Relaxed structures from a DFT study of the aqueous cleavage of the Si-O bond of Si(OSiH3)(OH)2-OSiH3 (a cluster model of SiO2) by F⁻ with NH4⁺; 3 further explicit waters, its parts already together

They can include metastable forms and fragments. Learned potentials proposed many of the starting structures.

The reactants' complex (1 F, 18 H, 1 N, 7 O and 3 Si atoms, singlet), relaxed in B3LYP-D4 in a continuum of water:
30
pbc="F F F"
O 1.893 0.038 -1.371
Si 1.626 0.104 0.224
O 1.054 1.535 0.758
O 0.597 -1.095 0.651
Si 0.028 -1.96 1.933
O 3.064 -0.12 0.955
Si 4.012 0.288 2.237
F -0.088 0.054 -2.936
N -1.592 -1.714 -1.688
O -2.749 -0.314 0.466
O -1.3 2.299 -2.54
O -1.491 2.101 0.118
H 1.109 0.05 -2.008
H 0.115 1.782 0.548
H 1.156 -2.661 2.596
H -0.942 -2.952 1.421
H -0.629 -1.065 2.915
H 5.234 -0.545 2.181
H 3.288 0.03 3.506
H 4.379 1.723 2.164
H -2.051 -1.232 -0.878
H -0.991 -1.019 -2.221
H -2.31 -2.1 -2.308
H -1.007 -2.482 -1.345
H -2.352 0.588 0.388
H -3.702 -0.18 0.357
H -2.146 2.271 -3.01
H -0.85 1.429 -2.746
H -1.874 2.903 0.505
H -1.482 2.244 -0.871

The products' complex (1 F, 18 H, 1 N, 7 O and 3 Si atoms, singlet), relaxed in B3LYP-D4 in a continuum of water:
30
pbc="F F F"
O 1.175 0.035 -0.986
Si 1.504 -1.343 -0.22
O 1.099 -1.339 1.354
O 0.812 -2.605 -0.942
Si -0.465 -3.567 -1.334
O 0.648 2.087 0.348
Si 0.998 3.591 -0.14
F 3.093 -1.617 -0.333
N -1.871 1.031 0.25
O -1.669 -1.349 1.84
O 1.357 0.951 2.592
O -1.192 0.256 -2.464
H 0.996 0.917 -0.442
H 1.261 -0.499 1.891
H -1.28 -2.901 -2.377
H 0.067 -4.849 -1.848
H -1.298 -3.807 -0.131
H -0.233 4.377 -0.454
H 1.745 4.358 0.902
H 1.841 3.599 -1.374
H -1.919 0.749 -0.746
H -1.898 0.177 0.846
H -0.946 1.528 0.383
H -2.654 1.649 0.483
H -0.702 -1.472 1.716
H -2.071 -2.139 1.448
H 1.119 1.498 1.779
H 2.268 1.194 2.814
H -1.476 -0.61 -2.793
H -0.307 0.099 -2.064

An intermediate (1 F, 18 H, 1 N, 7 O and 3 Si atoms, singlet), relaxed in B3LYP-D4 in a continuum of water:
30
pbc="F F F"
O -0.556 -0.455 -1.388
Si 0.886 -0.32 -0.521
O 0.869 -0.509 1.157
O 2.335 -0.098 -1.326
Si 3.486 -1.08 -1.964
O 0.687 1.436 -0.369
Si 1.67 2.631 -0.916
F 1.046 -2.026 -0.645
N -3.359 0.2 1.387
O -0.704 -2.503 2.166
O -1.456 2.228 1.096
O -2.386 -2.029 0.006
H -0.981 0.403 -1.534
H 0.777 0.328 1.634
H 4.541 -0.203 -2.527
H 4.096 -1.953 -0.929
H 2.941 -1.928 -3.054
H 1.819 2.621 -2.394
H 1.028 3.917 -0.534
H 3.019 2.597 -0.297
H -4.275 0.516 1.05
H -2.652 0.968 1.26
H -3.436 -0.033 2.383
H -3.056 -0.654 0.85
H -0.194 -3.326 2.184
H -0.069 -1.813 1.849
H -1.817 3.015 0.661
H -0.678 1.96 0.541
H -1.821 -2.346 0.75
H -1.759 -1.544 -0.578

An intermediate (1 F, 18 H, 1 N, 7 O and 3 Si atoms, singlet), relaxed in B3LYP-D4 in a continuum of water:
30
pbc="F F F"
O 0.895 0.806 -0.346
Si -0.614 0.449 0.201
O -0.816 -0.286 1.692
O -1.909 0.536 -0.835
Si -3.074 1.632 -1.228
O -0.414 -1.303 -0.511
Si -1.409 -1.957 -1.706
F -0.911 2.001 0.843
N 1.891 3.276 -0.096
O 1.487 -2.708 0.312
O 3.178 -0.658 -0.218
O 0.612 -2.332 2.859
H 1.231 1.764 -0.222
H -0.985 0.35 2.403
H -3.902 1.013 -2.289
H -2.472 2.885 -1.742
H -3.928 1.94 -0.055
H -1.323 -1.184 -2.961
H -2.802 -2.084 -1.234
H -0.843 -3.309 -1.927
H 0.388 -1.903 -0.17
H 1.255 3.985 -0.47
H 2.066 3.529 0.88
H 2.779 3.385 -0.591
H 2.242 -2.076 0.189
H 1.296 -2.709 1.283
H 3.677 -0.322 0.541
H 2.366 -0.091 -0.265
H 0.039 -1.62 2.485
H 0 -3.01 3.181
